Relaxed crystal structures

CaZnSbH (P4/nmm), relaxed in r2SCAN:
{"group": "P4/nmm", "origin": 2, "cell": {"a": 4.2, "c": 8.774}, "sites": [["Ca", "2c", 0.25, 0.25, 0.3757], ["Zn", "2a", 0.75, 0.25, 0], ["Sb", "2c", 0.25, 0.25, 0.8033], ["H", "2b", 0.75, 0.25, 0.5]]}

Tl2PbSb (P4/nmm), relaxed in r2SCAN:
{"group": "P4/nmm", "origin": 2, "cell": {"a": 4.981, "c": 10.049}, "sites": [["Tl", "2c", 0.25, 0.25, 0.2396], ["Tl", "2a", 0.75, 0.25, 0], ["Sb", "2c", 0.25, 0.25, 0.7242], ["Pb", "2b", 0.75, 0.25, 0.5]]}

Tl2SnSb (P4/nmm), relaxed in r2SCAN:
{"group": "P4/nmm", "origin": 2, "cell": {"a": 5.226, "c": 8.797}, "sites": [["Tl", "2c", 0.25, 0.25, 0.2411], ["Tl", "2a", 0.75, 0.25, 0], ["Sb", "2c", 0.25, 0.25, 0.6969], ["Sn", "2b", 0.75, 0.25, 0.5]]}

Tl2PbSb (P4/nmm), relaxed in r2SCAN:
{"group": "P4/nmm", "origin": 2, "cell": {"a": 5.841, "c": 7.296}, "sites": [["Tl", "2c", 0.25, 0.25, 0.2355], ["Tl", "2a", 0.75, 0.25, 0], ["Sb", "2c", 0.25, 0.25, 0.7013], ["Pb", "2b", 0.75, 0.25, 0.5]]}

TlPb2Sb (P4/nmm), relaxed in r2SCAN:
{"group": "P4/nmm", "origin": 2, "cell": {"a": 4.765, "c": 10.887}, "sites": [["Pb", "2c", 0.25, 0.25, 0.2524], ["Tl", "2a", 0.75, 0.25, 0], ["Sb", "2c", 0.25, 0.25, 0.7441], ["Pb", "2b", 0.75, 0.25, 0.5]]}

HgTl2Sb (P4/nmm), relaxed in r2SCAN:
{"group": "P4/nmm", "origin": 2, "cell": {"a": 5.577, "c": 7.518}, "sites": [["Tl", "2c", 0.25, 0.25, 0.279], ["Tl", "2a", 0.75, 0.25, 0], ["Sb", "2c", 0.25, 0.25, 0.7253], ["Hg", "2b", 0.75, 0.25, 0.5]]}

CdTl2Sb (P4/nmm), relaxed in r2SCAN:
{"group": "P4/nmm", "origin": 2, "cell": {"a": 5.316, "c": 8.208}, "sites": [["Tl", "2c", 0.25, 0.25, 0.2686], ["Tl", "2a", 0.75, 0.25, 0], ["Sb", "2c", 0.25, 0.25, 0.6944], ["Cd", "2b", 0.75, 0.25, 0.5]]}

SrHgSbH (P4/nmm), relaxed in r2SCAN:
{"group": "P4/nmm", "origin": 2, "cell": {"a": 4.615, "c": 8.708}, "sites": [["Sr", "2c", 0.25, 0.25, 0.3683], ["Hg", "2a", 0.75, 0.25, 0], ["Sb", "2c", 0.25, 0.25, 0.7889], ["H", "2b", 0.75, 0.25, 0.5]]}

Tl3Sb (I4/mmm), relaxed in r2SCAN:
{"group": "I4/mmm", "cell": {"a": 5.113, "c": 9.332}, "sites": [["Tl", "2a", 0, 0, 0], ["Tl", "4d", 0, 0.5, 0.25], ["Sb", "2b", 0, 0, 0.5]]}

Tl2InSb (P4/nmm), relaxed in r2SCAN:
{"group": "P4/nmm", "origin": 2, "cell": {"a": 5.03, "c": 9.478}, "sites": [["Tl", "2c", 0.25, 0.25, 0.2438], ["Tl", "2a", 0.75, 0.25, 0], ["Sb", "2c", 0.25, 0.25, 0.7012], ["In", "2b", 0.75, 0.25, 0.5]]}

Tl2PbSb (P4/nmm), relaxed in r2SCAN:
{"group": "P4/nmm", "origin": 2, "cell": {"a": 5.796, "c": 7.391}, "sites": [["Tl", "2c", 0.25, 0.25, 0.2503], ["Tl", "2a", 0.75, 0.25, 0], ["Pb", "2c", 0.25, 0.25, 0.7019], ["Sb", "2b", 0.75, 0.25, 0.5]]}
